Relaxed structures from a DFT study of Ir(acac)(CO)2 adsorbed on Si-terminated IrSi(011) (axes b < a < c) precovered with 6.4 Cl per nm²

They can include metastable forms and reference structures, such as a clean host or a free molecule. Learned potentials proposed many of the starting structures, and made any amorphous part.

A slab (C7Cl10H7Ir49O4Si48), relaxed in rev-vdW-DF2 with the first 48 atoms held:
125
Lattice="13.176 0 0 -5.5698 11.9409 0 0 0 27.5" pbc="T T F"
Si 6.923 2.416 6
Si -0.296 2.818 6
Si 2.237 5.401 6
Si 8.194 5.803 6
Si -2.449 8.386 6
Si 3.507 8.788 6
Si 6.04 11.371 6
Si -1.179 11.774 6
Ir 0.398 0.6 6.788
Ir 4.62 2.107 6.788
Ir 8.888 3.585 6.788
Ir -0.066 5.092 6.788
Ir 4.201 6.571 6.788
Ir 8.423 8.078 6.788
Ir -0.485 9.556 6.788
Ir 3.737 11.063 6.788
Ir 6.696 0.194 7.05
Ir 10.963 1.672 7.05
Ir 2.009 3.179 7.05
Ir 6.277 4.657 7.05
Ir -2.677 6.164 7.05
Ir 1.59 7.643 7.05
Ir 5.812 9.15 7.05
Ir -3.096 10.628 7.05
Si 2.703 0.961 7.837
Si 8.66 1.364 7.837
Si 11.193 3.947 7.837
Si 3.973 4.349 7.837
Si 6.506 6.932 7.837
Si -0.713 7.334 7.837
Si 1.82 9.917 7.837
Si 7.777 10.319 7.837
Si 12.434 0.724 8.916
Si 5.215 1.126 8.916
Si 7.747 3.709 8.916
Si 0.528 4.111 8.916
Si 3.061 6.694 8.916
Si 9.018 7.096 8.916
Si -1.625 9.68 8.916
Si 4.331 10.082 8.916
Ir 10.131 0.415 9.704
Ir 1.222 1.894 9.704
Ir 5.444 3.401 9.704
Ir 9.712 4.879 9.704
Ir 0.758 6.386 9.704
Ir 5.025 7.864 9.704
Ir -3.929 9.371 9.704
Ir 0.339 10.849 9.704
Ir 7.521 1.521 9.917
Ir -1.373 2.979 9.9
Ir 2.827 4.497 9.904
Ir 7.111 5.954 9.904
Ir 6.646 10.472 9.942
Ir -1.846 7.479 9.965
Ir 2.434 8.956 10.004
Ir -2.264 11.925 9.954
Si 3.48 2.295 10.732
Si 9.531 2.632 10.698
Si 4.814 5.607 10.747
Si 7.328 8.227 10.698
Si 2.617 11.269 10.741
Si -4.544 11.619 10.725
Si -1.186 5.257 10.751
Si 0.14 8.623 10.77
Si 0.152 2.119 11.85
Si 3.872 7.978 11.821
Si -3.318 8.446 11.818
Si 6.054 2.478 11.89
Si 8.555 5.029 11.861
Si 1.378 5.452 11.869
Si -0.805 11.046 11.865
Si 5.112 11.398 11.852
Ir 11.038 1.759 12.404
Ir 6.757 0.208 12.5
Ir 5.847 9.165 12.465
Ir 2.131 3.273 12.552
Ir 6.249 4.791 12.554
Ir -2.635 6.212 12.552
Ir 1.564 7.717 12.636
Ir -3.102 10.738 12.575
Ir 4.121 1.319 12.732
Ir 8.347 2.795 12.7
Ir 7.445 11.759 12.737
Ir -0.547 4.314 12.763
Ir 3.684 5.816 12.85
Ir 7.95 7.315 12.791
Ir -1.043 8.79 12.789
Ir 3.225 10.146 12.757
Si 1.827 1.029 13.576
Si 4.359 3.568 13.633
Si 10.332 3.816 13.577
Si 5.678 6.973 13.551
Si 7.966 9.585 13.614
Si 0.905 10.015 13.634
Si -0.43 6.557 13.658
Si 7.874 1.106 14.334
C 3.771 10.856 14.511
Cl 11.711 0.819 14.581
Cl 9.335 6.558 14.695
Cl -2.356 9.762 14.731
Cl 2.436 6.737 14.762
Ir 4.788 9.373 15.02
O 3.382 11.924 15.117
O 5.86 7.399 15.303
O 7.843 9.677 15.329
H 6.84 4.984 15.618
Cl 1.762 1.107 15.656
Cl 4.186 3.54 15.716
Cl 10.496 3.707 15.659
Cl -0.578 6.581 15.735
Cl 0.847 10.044 15.719
Cl 7.11 1.904 16.074
C 6.725 7 16.237
C 7.947 9.194 16.534
C 6.727 5.56 16.556
C 4.189 9.448 16.77
C 7.518 7.915 16.918
H 5.751 5.259 16.971
H 7.538 5.292 17.242
H -3.542 10.315 17.186
C -4.569 10.093 17.517
H -5.102 11.057 17.523
H 7.937 7.556 17.859
O 3.82 9.491 17.867
H 8.616 9.666 18.525

A slab (C7Cl10H7Ir49O4Si48), relaxed in rev-vdW-DF2 with the first 48 atoms held:
125
Lattice="13.176 0 0 -5.5698 11.9409 0 0 0 27.5" pbc="T T F"
Si 6.923 2.416 6
Si -0.296 2.818 6
Si 2.237 5.401 6
Si 8.194 5.803 6
Si -2.449 8.386 6
Si 3.507 8.788 6
Si 6.04 11.371 6
Si -1.179 11.774 6
Ir 0.398 0.6 6.788
Ir 4.62 2.107 6.788
Ir 8.888 3.585 6.788
Ir -0.066 5.092 6.788
Ir 4.201 6.571 6.788
Ir 8.423 8.078 6.788
Ir -0.485 9.556 6.788
Ir 3.737 11.063 6.788
Ir 6.696 0.194 7.05
Ir 10.963 1.672 7.05
Ir 2.009 3.179 7.05
Ir 6.277 4.657 7.05
Ir -2.677 6.164 7.05
Ir 1.59 7.643 7.05
Ir 5.812 9.15 7.05
Ir -3.096 10.628 7.05
Si 2.703 0.961 7.837
Si 8.66 1.364 7.837
Si 11.193 3.947 7.837
Si 3.973 4.349 7.837
Si 6.506 6.932 7.837
Si -0.713 7.334 7.837
Si 1.82 9.917 7.837
Si 7.777 10.319 7.837
Si 12.434 0.724 8.916
Si 5.215 1.126 8.916
Si 7.747 3.709 8.916
Si 0.528 4.111 8.916
Si 3.061 6.694 8.916
Si 9.018 7.096 8.916
Si -1.625 9.68 8.916
Si 4.331 10.082 8.916
Ir 10.131 0.415 9.704
Ir 1.222 1.894 9.704
Ir 5.444 3.401 9.704
Ir 9.712 4.879 9.704
Ir 0.758 6.386 9.704
Ir 5.025 7.864 9.704
Ir -3.929 9.371 9.704
Ir 0.339 10.849 9.704
Ir 7.516 1.52 9.915
Ir -1.365 2.973 9.857
Ir 7.112 5.947 9.893
Ir 6.637 10.455 9.906
Ir 2.833 4.499 9.976
Ir -1.843 7.463 9.954
Ir 2.433 8.957 10.015
Ir -2.268 11.931 9.951
Si 9.539 2.624 10.648
Si 7.343 8.217 10.698
Si 2.628 11.271 10.745
Si -4.555 11.601 10.723
Si 3.496 2.291 10.752
Si -1.166 5.225 10.791
Si 4.841 5.612 10.758
Si 0.139 8.622 10.774
Si 1.378 5.497 11.844
Si 3.879 8.006 11.825
Si -3.286 8.443 11.806
Si 0.138 2.116 11.856
Si 6.074 2.494 11.9
Si 8.58 5.061 11.864
Si -0.78 11.08 11.86
Si 5.158 11.445 11.886
Ir 11.037 1.81 12.364
Ir 5.875 9.187 12.439
Ir 6.787 0.235 12.508
Ir -2.611 6.239 12.531
Ir 2.068 3.299 12.628
Ir 6.274 4.807 12.572
Ir -3.08 10.735 12.555
Ir 8.399 2.835 12.671
Ir 1.587 7.737 12.682
Ir 7.46 11.789 12.716
Ir 4.115 1.339 12.753
Ir 3.7 5.835 12.849
Ir 7.979 7.332 12.803
Ir -1.003 8.829 12.808
Ir 3.256 10.182 12.77
Ir -0.547 4.379 12.912
Si 5.702 6.993 13.536
Si 1.828 0.948 13.602
Si 4.393 3.583 13.641
Si 7.982 9.598 13.612
Si 0.941 10.057 13.649
Si 10.39 3.755 13.659
Si -0.435 6.648 13.71
Si 7.952 1.16 14.304
C 3.909 10.958 14.464
Cl 9.347 6.501 14.701
Cl -2.341 9.739 14.71
Cl 0.878 3.663 14.768
Cl 2.491 6.802 14.785
O 9.172 0.133 15.029
Ir 4.894 9.465 14.998
O 5.865 7.439 15.286
O 7.875 9.698 15.333
H 6.806 5.002 15.597
Cl 1.943 0.822 15.683
Cl 4.241 3.499 15.724
Cl 10.432 3.575 15.743
Cl 0.913 10.115 15.733
Cl -0.589 6.702 15.784
Cl 7.178 1.877 16.072
C 6.725 7.019 16.217
C 6.695 5.58 16.535
C 7.991 9.187 16.529
C 4.342 9.626 16.759
H 5.709 5.3 16.94
C 7.542 7.912 16.897
H 7.493 5.296 17.229
H -3.465 10.247 17.204
C -4.498 10.046 17.529
H -5.003 11.025 17.563
H 7.96 7.535 17.831
O 3.999 9.733 17.86
H 8.676 9.592 18.525

A slab (C7Cl10H7Ir49O4Si48), relaxed in rev-vdW-DF2 with the first 48 atoms held:
125
Lattice="13.176 0 0 -5.5698 11.9409 0 0 0 27.5" pbc="T T F"
Si 6.923 2.416 6
Si -0.296 2.818 6
Si 2.237 5.401 6
Si 8.194 5.803 6
Si -2.449 8.386 6
Si 3.507 8.788 6
Si 6.04 11.371 6
Si -1.179 11.774 6
Ir 0.398 0.6 6.788
Ir 4.62 2.107 6.788
Ir 8.888 3.585 6.788
Ir -0.066 5.092 6.788
Ir 4.201 6.571 6.788
Ir 8.423 8.078 6.788
Ir -0.485 9.556 6.788
Ir 3.737 11.063 6.788
Ir 6.696 0.194 7.05
Ir 10.963 1.672 7.05
Ir 2.009 3.179 7.05
Ir 6.277 4.657 7.05
Ir -2.677 6.164 7.05
Ir 1.59 7.643 7.05
Ir 5.812 9.15 7.05
Ir -3.096 10.628 7.05
Si 2.703 0.961 7.837
Si 8.66 1.364 7.837
Si 11.193 3.947 7.837
Si 3.973 4.349 7.837
Si 6.506 6.932 7.837
Si -0.713 7.334 7.837
Si 1.82 9.917 7.837
Si 7.777 10.319 7.837
Si 12.434 0.724 8.916
Si 5.215 1.126 8.916
Si 7.747 3.709 8.916
Si 0.528 4.111 8.916
Si 3.061 6.694 8.916
Si 9.018 7.096 8.916
Si -1.625 9.68 8.916
Si 4.331 10.082 8.916
Ir 10.131 0.415 9.704
Ir 1.222 1.894 9.704
Ir 5.444 3.401 9.704
Ir 9.712 4.879 9.704
Ir 0.758 6.386 9.704
Ir 5.025 7.864 9.704
Ir -3.929 9.371 9.704
Ir 0.339 10.849 9.704
Ir 7.522 1.507 9.882
Ir 7.124 5.952 9.882
Ir -1.866 7.473 9.88
Ir 2.439 8.943 9.888
Ir 6.632 10.465 9.891
Ir -2.264 11.926 9.884
Ir -1.361 2.987 9.995
Ir 2.834 4.49 9.96
Si 3.505 2.277 10.738
Si -1.169 5.28 10.734
Si 4.849 5.635 10.722
Si 7.289 8.253 10.732
Si 0.148 8.613 10.703
Si 2.629 11.225 10.715
Si -4.59 11.612 10.739
Si 9.519 2.64 10.758
Si 0.155 2.095 11.859
Si 6.12 2.534 11.909
Si 8.631 5.095 11.917
Si 1.416 5.518 11.89
Si 3.962 8.105 11.929
Si -3.294 8.456 11.91
Si -0.759 11.067 11.9
Si 5.218 11.467 11.884
Ir -3.091 10.787 12.439
Ir 6.838 0.29 12.455
Ir 6.305 4.862 12.523
Ir -2.511 6.248 12.493
Ir 1.611 7.844 12.512
Ir 2.13 3.282 12.632
Ir 5.988 9.271 12.55
Ir 4.193 1.337 12.722
Ir 11.022 1.803 12.655
Ir 8.382 2.851 12.749
Ir 3.688 5.85 12.717
Ir 7.969 7.295 12.735
Ir -1.019 8.829 12.688
Ir -0.512 4.326 12.816
Ir 3.29 10.307 12.754
Ir 7.563 11.831 12.9
Si 8.956 0.627 13.632
Si 4.438 3.629 13.583
Si 10.334 4.058 13.621
Si -0.316 6.665 13.587
Si 5.658 7.012 13.603
Si 8.224 9.564 13.627
Si 0.96 9.991 13.571
Si 2.001 0.919 13.664
Cl 0.893 3.648 14.736
Cl 11.853 0.801 14.767
Cl 4.716 3.548 15.635
Cl -0.238 6.761 15.645
Cl 0.709 10.204 15.611
Cl 2.272 0.802 15.719
Cl 8.739 0.795 15.69
Cl 10.097 4.286 15.663
Cl 5.478 7.207 15.658
Cl 8.578 9.355 15.658
H 2.596 6.018 17.178
H 11.215 1.81 17.604
H -0.257 1.325 17.9
H 1.325 3.041 17.942
H 3.114 4.548 18.048
C 2.493 5.447 18.116
C 0.587 3.804 18.186
C 12.083 1.931 18.269
C 1.044 5.12 18.328
C -0.737 3.385 18.367
O -1.733 4.16 18.634
O 0.304 6.136 18.619
Ir -1.726 6.19 18.746
O 8.451 6.232 18.846
C 9.606 6.225 18.821
C -1.707 8.035 18.806
O -1.682 9.19 18.814
H 2.853 6.093 18.929
H 11.782 1.562 19.262

A slab (C7Cl10H7Ir49O4Si48), relaxed in rev-vdW-DF2 with the first 48 atoms held:
125
Lattice="13.176 0 0 -5.5698 11.9409 0 0 0 27.5" pbc="T T F"
Si 6.923 2.416 6
Si -0.296 2.818 6
Si 2.237 5.401 6
Si 8.194 5.803 6
Si -2.449 8.386 6
Si 3.507 8.788 6
Si 6.04 11.371 6
Si -1.179 11.774 6
Ir 0.398 0.6 6.788
Ir 4.62 2.107 6.788
Ir 8.888 3.585 6.788
Ir -0.066 5.092 6.788
Ir 4.201 6.571 6.788
Ir 8.423 8.078 6.788
Ir -0.485 9.556 6.788
Ir 3.737 11.063 6.788
Ir 6.696 0.194 7.05
Ir 10.963 1.672 7.05
Ir 2.009 3.179 7.05
Ir 6.277 4.657 7.05
Ir -2.677 6.164 7.05
Ir 1.59 7.643 7.05
Ir 5.812 9.15 7.05
Ir -3.096 10.628 7.05
Si 2.703 0.961 7.837
Si 8.66 1.364 7.837
Si 11.193 3.947 7.837
Si 3.973 4.349 7.837
Si 6.506 6.932 7.837
Si -0.713 7.334 7.837
Si 1.82 9.917 7.837
Si 7.777 10.319 7.837
Si 12.434 0.724 8.916
Si 5.215 1.126 8.916
Si 7.747 3.709 8.916
Si 0.528 4.111 8.916
Si 3.061 6.694 8.916
Si 9.018 7.096 8.916
Si -1.625 9.68 8.916
Si 4.331 10.082 8.916
Ir 10.131 0.415 9.704
Ir 1.222 1.894 9.704
Ir 5.444 3.401 9.704
Ir 9.712 4.879 9.704
Ir 0.758 6.386 9.704
Ir 5.025 7.864 9.704
Ir -3.929 9.371 9.704
Ir 0.339 10.849 9.704
Ir 3.324 0.011 9.925
Ir 7.507 1.512 9.887
Ir 11.788 2.961 9.87
Ir 2.841 4.495 9.902
Ir -1.85 7.45 9.934
Ir 6.624 10.465 9.885
Ir 7.127 5.975 10.024
Ir 2.421 8.937 9.955
Si 3.514 2.274 10.739
Si 9.466 2.651 10.705
Si -1.176 5.237 10.746
Si 7.312 8.282 10.705
Si 2.598 11.259 10.704
Si -4.553 11.62 10.693
Si 4.82 5.624 10.761
Si 0.124 8.615 10.772
Si 0.093 2.081 11.827
Si 8.587 5 11.848
Si -3.217 8.436 11.843
Si 5.977 2.405 11.892
Si 1.399 5.422 11.857
Si 3.955 8.045 11.865
Si -0.762 11.049 11.889
Si 5.202 11.415 11.896
Ir 10.935 1.81 12.407
Ir -3.103 10.692 12.435
Ir 6.849 0.229 12.528
Ir 2.14 3.196 12.478
Ir 5.983 9.206 12.501
Ir 6.266 4.689 12.634
Ir -2.595 6.211 12.574
Ir 1.639 7.729 12.588
Ir -0.53 4.267 12.747
Ir 7.965 7.231 12.734
Ir 3.289 10.229 12.663
Ir 7.464 11.817 12.696
Ir 8.361 2.803 12.833
Ir 3.7 5.812 12.812
Ir -0.95 8.808 12.813
Ir 4.109 1.257 12.971
Si 8.176 9.612 13.468
Si 9.081 0.563 13.586
Si 10.403 3.831 13.646
Si -0.373 6.537 13.602
Si 5.703 7 13.617
Si 1.007 9.973 13.616
Si 4.183 3.608 13.719
Si 1.438 1.315 13.914
Cl 7.099 3.693 14.738
Cl 9.337 6.658 14.689
Cl 2.494 6.828 14.727
C 4.612 0.627 14.808
Ir -2.792 11.631 14.97
O 1.345 10.059 15.253
Cl 0.355 2.369 15.412
Cl 9.492 0.402 15.616
O 5.471 0.695 15.614
O -1.45 9.851 15.572
Cl 8.432 9.963 15.586
Cl 10.435 3.783 15.714
Cl -0.494 6.414 15.68
Cl 5.73 7.176 15.696
Cl 4.02 3.707 15.794
H 3.389 8.978 16.378
C 1.326 9.543 16.473
C 2.662 0.488 16.669
C -1.166 9.431 16.734
C 2.674 9.401 17.098
C 0.179 9.236 17.164
H -2.886 8.3 17.281
H 3.049 10.399 17.373
O 2.567 0.983 17.705
C -2.265 9.104 17.708
H -2.92 9.974 17.854
H 2.633 8.774 17.996
H 0.322 8.83 18.164
H -1.875 8.784 18.681

A slab (C7Cl10H7Ir49O4Si48), relaxed in rev-vdW-DF2 with the first 48 atoms held:
125
Lattice="13.176 0 0 -5.5698 11.9409 0 0 0 32.5" pbc="T T F"
Si 6.923 2.416 6
Si -0.296 2.818 6
Si 2.237 5.401 6
Si 8.194 5.803 6
Si -2.449 8.386 6
Si 3.507 8.788 6
Si 6.04 11.371 6
Si -1.179 11.774 6
Ir 0.398 0.6 6.788
Ir 4.62 2.107 6.788
Ir 8.888 3.585 6.788
Ir -0.066 5.092 6.788
Ir 4.201 6.571 6.788
Ir 8.423 8.078 6.788
Ir -0.485 9.556 6.788
Ir 3.737 11.063 6.788
Ir 6.696 0.194 7.05
Ir 10.963 1.672 7.05
Ir 2.009 3.179 7.05
Ir 6.277 4.657 7.05
Ir -2.677 6.164 7.05
Ir 1.59 7.643 7.05
Ir 5.812 9.15 7.05
Ir -3.096 10.628 7.05
Si 2.703 0.961 7.837
Si 8.66 1.364 7.837
Si 11.193 3.947 7.837
Si 3.973 4.349 7.837
Si 6.506 6.932 7.837
Si -0.713 7.334 7.837
Si 1.82 9.917 7.837
Si 7.777 10.319 7.837
Si 12.434 0.724 8.916
Si 5.215 1.126 8.916
Si 7.747 3.709 8.916
Si 0.528 4.111 8.916
Si 3.061 6.694 8.916
Si 9.018 7.096 8.916
Si -1.625 9.68 8.916
Si 4.331 10.082 8.916
Ir 10.131 0.415 9.704
Ir 1.222 1.894 9.704
Ir 5.444 3.401 9.704
Ir 9.712 4.879 9.704
Ir 0.758 6.386 9.704
Ir 5.025 7.864 9.704
Ir -3.929 9.371 9.704
Ir 0.339 10.849 9.704
Ir 7.522 1.508 9.882
Ir 7.124 5.952 9.882
Ir -1.866 7.473 9.88
Ir 2.439 8.942 9.888
Ir 6.631 10.466 9.89
Ir -2.264 11.925 9.883
Ir -1.361 2.987 9.999
Ir 2.834 4.49 9.958
Si 3.508 2.277 10.736
Si -1.169 5.282 10.734
Si 4.849 5.635 10.72
Si 7.29 8.253 10.729
Si 0.148 8.612 10.708
Si 2.629 11.224 10.714
Si -4.591 11.612 10.737
Si 9.519 2.64 10.759
Si 0.15 2.091 11.857
Si 6.12 2.533 11.911
Si 8.632 5.095 11.917
Si 1.412 5.519 11.891
Si 3.957 8.104 11.928
Si -3.292 8.453 11.911
Si -0.758 11.063 11.902
Si 5.216 11.469 11.884
Ir -3.092 10.783 12.435
Ir 6.838 0.289 12.455
Ir 6.303 4.86 12.521
Ir -2.508 6.246 12.496
Ir 1.609 7.843 12.515
Ir 5.986 9.27 12.544
Ir 2.128 3.278 12.617
Ir 4.193 1.334 12.72
Ir 11.02 1.802 12.663
Ir 8.382 2.852 12.75
Ir 3.685 5.848 12.713
Ir 7.967 7.294 12.732
Ir -1.019 8.825 12.696
Ir -0.512 4.324 12.819
Ir 3.29 10.307 12.753
Ir 7.561 11.831 12.899
Si 8.955 0.627 13.633
Si 4.433 3.629 13.584
Si 10.333 4.058 13.621
Si -0.314 6.663 13.611
Si 5.656 7.01 13.599
Si 8.221 9.564 13.623
Si 0.961 9.99 13.572
Si 2.002 0.913 13.664
Cl 0.887 3.624 14.719
Cl 11.85 0.794 14.771
Cl 4.672 3.571 15.636
Cl 5.475 7.213 15.648
Cl 0.719 10.204 15.612
Cl 2.278 0.8 15.711
Cl 8.739 0.798 15.69
Cl 10.079 4.302 15.663
Cl -0.214 6.729 15.673
Cl 8.568 9.359 15.653
H 10.135 3.749 18.492
H 11.102 2.296 18.764
C 10.356 2.959 19.226
H 9.438 2.398 19.431
O 2.112 5.677 19.585
O -1.097 4.145 20.291
C 1.314 5.475 20.395
C 10.929 3.589 20.462
H 9.255 3.052 21.668
C 10.218 3.558 21.668
Ir 0.025 5.132 21.668
C 10.644 4.132 22.871
C 1.041 6.022 22.922
O -1.422 4.764 23.046
O 1.669 6.579 23.717
H 8.871 3.468 23.927
C 9.786 4.044 24.1
H 9.519 5.059 24.43
H 10.361 3.583 24.916

A slab (C7Cl10H7Ir49O4Si48), relaxed in rev-vdW-DF2 with the first 48 atoms held:
125
Lattice="13.176 0 0 -5.5698 11.9409 0 0 0 32.5" pbc="T T F"
Si 6.923 2.416 6
Si -0.296 2.818 6
Si 2.237 5.401 6
Si 8.194 5.803 6
Si -2.449 8.386 6
Si 3.507 8.788 6
Si 6.04 11.371 6
Si -1.179 11.774 6
Ir 0.398 0.6 6.788
Ir 4.62 2.107 6.788
Ir 8.888 3.585 6.788
Ir -0.066 5.092 6.788
Ir 4.201 6.571 6.788
Ir 8.423 8.078 6.788
Ir -0.485 9.556 6.788
Ir 3.737 11.063 6.788
Ir 6.696 0.194 7.05
Ir 10.963 1.672 7.05
Ir 2.009 3.179 7.05
Ir 6.277 4.657 7.05
Ir -2.677 6.164 7.05
Ir 1.59 7.643 7.05
Ir 5.812 9.15 7.05
Ir -3.096 10.628 7.05
Si 2.703 0.961 7.837
Si 8.66 1.364 7.837
Si 11.193 3.947 7.837
Si 3.973 4.349 7.837
Si 6.506 6.932 7.837
Si -0.713 7.334 7.837
Si 1.82 9.917 7.837
Si 7.777 10.319 7.837
Si 12.434 0.724 8.916
Si 5.215 1.126 8.916
Si 7.747 3.709 8.916
Si 0.528 4.111 8.916
Si 3.061 6.694 8.916
Si 9.018 7.096 8.916
Si -1.625 9.68 8.916
Si 4.331 10.082 8.916
Ir 10.131 0.415 9.704
Ir 1.222 1.894 9.704
Ir 5.444 3.401 9.704
Ir 9.712 4.879 9.704
Ir 0.758 6.386 9.704
Ir 5.025 7.864 9.704
Ir -3.929 9.371 9.704
Ir 0.339 10.849 9.704
Ir 7.523 1.508 9.883
Ir 7.124 5.952 9.881
Ir -1.865 7.475 9.881
Ir 2.441 8.943 9.889
Ir 6.629 10.465 9.886
Ir -2.264 11.926 9.884
Ir -1.36 2.987 10.004
Ir 2.833 4.491 9.96
Si 3.506 2.279 10.736
Si -1.171 5.284 10.734
Si 4.851 5.635 10.72
Si 7.29 8.254 10.729
Si 0.151 8.613 10.706
Si 2.628 11.227 10.714
Si -4.593 11.61 10.739
Si 9.521 2.641 10.757
Si 0.154 2.087 11.859
Si 6.117 2.528 11.911
Si 8.63 5.091 11.916
Si 1.411 5.515 11.891
Si 3.957 8.099 11.931
Si -3.296 8.451 11.91
Si -0.76 11.059 11.903
Si 5.216 11.465 11.884
Ir -3.095 10.781 12.437
Ir 6.836 0.284 12.456
Ir 6.302 4.855 12.518
Ir -2.511 6.245 12.497
Ir 1.605 7.838 12.513
Ir 5.984 9.265 12.546
Ir 2.129 3.278 12.621
Ir 4.191 1.329 12.716
Ir 11.02 1.799 12.664
Ir 8.38 2.847 12.744
Ir 3.685 5.843 12.711
Ir 7.967 7.29 12.73
Ir -1.023 8.82 12.691
Ir 3.288 10.303 12.749
Ir -0.514 4.32 12.814
Ir 7.556 11.828 12.9
Si 8.954 0.624 13.63
Si 4.433 3.623 13.584
Si 10.329 4.055 13.617
Si -0.317 6.66 13.606
Si 5.656 7.006 13.599
Si 8.222 9.56 13.624
Si 0.959 9.983 13.57
Si 2.001 0.912 13.662
Cl 0.887 3.632 14.721
Cl 11.854 0.803 14.771
Cl 4.676 3.564 15.637
Cl 0.737 10.192 15.613
Cl 2.269 0.801 15.71
Cl 8.742 0.793 15.686
Cl 10.064 4.305 15.656
Cl -0.238 6.729 15.672
Cl 5.491 7.2 15.652
Cl 8.568 9.361 15.654
H 10.336 3.656 18.481
H -1.071 3.883 18.614
H 11.347 2.299 18.982
C 11.233 3.39 19.059
C 11.024 3.781 20.492
H -0.51 5.14 20.503
O 10.025 3.192 21.06
C -1.315 4.718 21.103
C -1.433 5.17 22.423
H -0.56 7.13 22.375
O 7.158 1.453 22.478
C 8.008 2.211 22.674
H 0.572 5.846 22.823
C -0.463 6.194 22.945
Ir 9.363 3.428 22.965
O 10.848 4.785 23.266
H -0.66 6.396 24.002
C 8.762 3.662 24.695
O 8.385 3.825 25.774

A slab (Cl10Ir48Si48), relaxed in rev-vdW-DF2 with the first 48 atoms held:
106
Lattice="13.176 0 0 -5.5698 11.9409 0 0 0 27.5" pbc="T T F"
Si 6.923 2.416 6
Si -0.296 2.818 6
Si 2.237 5.401 6
Si 8.194 5.803 6
Si -2.449 8.386 6
Si 3.507 8.788 6
Si 6.04 11.371 6
Si -1.179 11.774 6
Ir 0.398 0.6 6.788
Ir 4.62 2.107 6.788
Ir 8.888 3.585 6.788
Ir -0.066 5.092 6.788
Ir 4.201 6.571 6.788
Ir 8.423 8.078 6.788
Ir -0.485 9.556 6.788
Ir 3.737 11.063 6.788
Ir 6.696 0.194 7.05
Ir 10.963 1.672 7.05
Ir 2.009 3.179 7.05
Ir 6.277 4.657 7.05
Ir -2.677 6.164 7.05
Ir 1.59 7.643 7.05
Ir 5.812 9.15 7.05
Ir -3.096 10.628 7.05
Si 2.703 0.961 7.837
Si 8.66 1.364 7.837
Si 11.193 3.947 7.837
Si 3.973 4.349 7.837
Si 6.506 6.932 7.837
Si -0.713 7.334 7.837
Si 1.82 9.917 7.837
Si 7.777 10.319 7.837
Si 12.434 0.724 8.916
Si 5.215 1.126 8.916
Si 7.747 3.709 8.916
Si 0.528 4.111 8.916
Si 3.061 6.694 8.916
Si 9.018 7.096 8.916
Si -1.625 9.68 8.916
Si 4.331 10.082 8.916
Ir 10.131 0.415 9.704
Ir 1.222 1.894 9.704
Ir 5.444 3.401 9.704
Ir 9.712 4.879 9.704
Ir 0.758 6.386 9.704
Ir 5.025 7.864 9.704
Ir -3.929 9.371 9.704
Ir 0.339 10.849 9.704
Ir 7.514 1.518 9.91
Ir -1.376 2.973 9.882
Ir 2.842 4.499 9.894
Ir 6.625 10.459 9.882
Ir -2.253 11.929 9.892
Ir 7.117 5.97 9.999
Ir -1.84 7.482 9.957
Ir 2.433 8.944 9.966
Si 3.495 2.278 10.731
Si 9.484 2.652 10.729
Si -1.172 5.257 10.735
Si 7.314 8.272 10.727
Si 0.16 8.619 10.75
Si 2.605 11.264 10.732
Si -4.545 11.602 10.708
Si 4.812 5.634 10.797
Si 8.604 5.052 11.836
Si 0.135 2.113 11.901
Si 6.073 2.505 11.889
Si 1.429 5.513 11.869
Si 3.969 8.082 11.891
Si -3.269 8.509 11.876
Si -0.775 11.12 11.883
Si 5.203 11.43 11.905
Ir 10.976 1.822 12.433
Ir 2.144 3.295 12.499
Ir -2.585 6.248 12.545
Ir 5.994 9.227 12.518
Ir -3.089 10.828 12.521
Ir 6.842 0.302 12.571
Ir -0.501 4.334 12.744
Ir 6.321 4.767 12.662
Ir 1.655 7.782 12.671
Ir -1 8.834 12.743
Ir 3.29 10.283 12.72
Ir 7.471 11.812 12.7
Ir 4.147 1.363 12.77
Ir 7.981 7.291 12.783
Ir 8.429 2.861 12.872
Ir 3.735 5.857 12.876
Si 0.944 10.037 13.423
Si 9.113 0.609 13.611
Si 1.826 1.038 13.59
Si -0.376 6.604 13.621
Si 8.18 9.638 13.606
Si 4.264 3.612 13.694
Si 10.479 3.864 13.659
Si 5.717 7.055 13.677
Cl 9.348 6.545 14.667
Cl 7.183 3.78 14.763
Cl 2.484 6.811 14.778
Cl 1.539 1.258 15.623
Cl 9.391 0.374 15.651
Cl 10.749 3.738 15.704
Cl -0.568 6.775 15.683
Cl 5.705 7.196 15.739
Cl 8.354 9.682 15.663
Cl 4.153 3.584 15.761
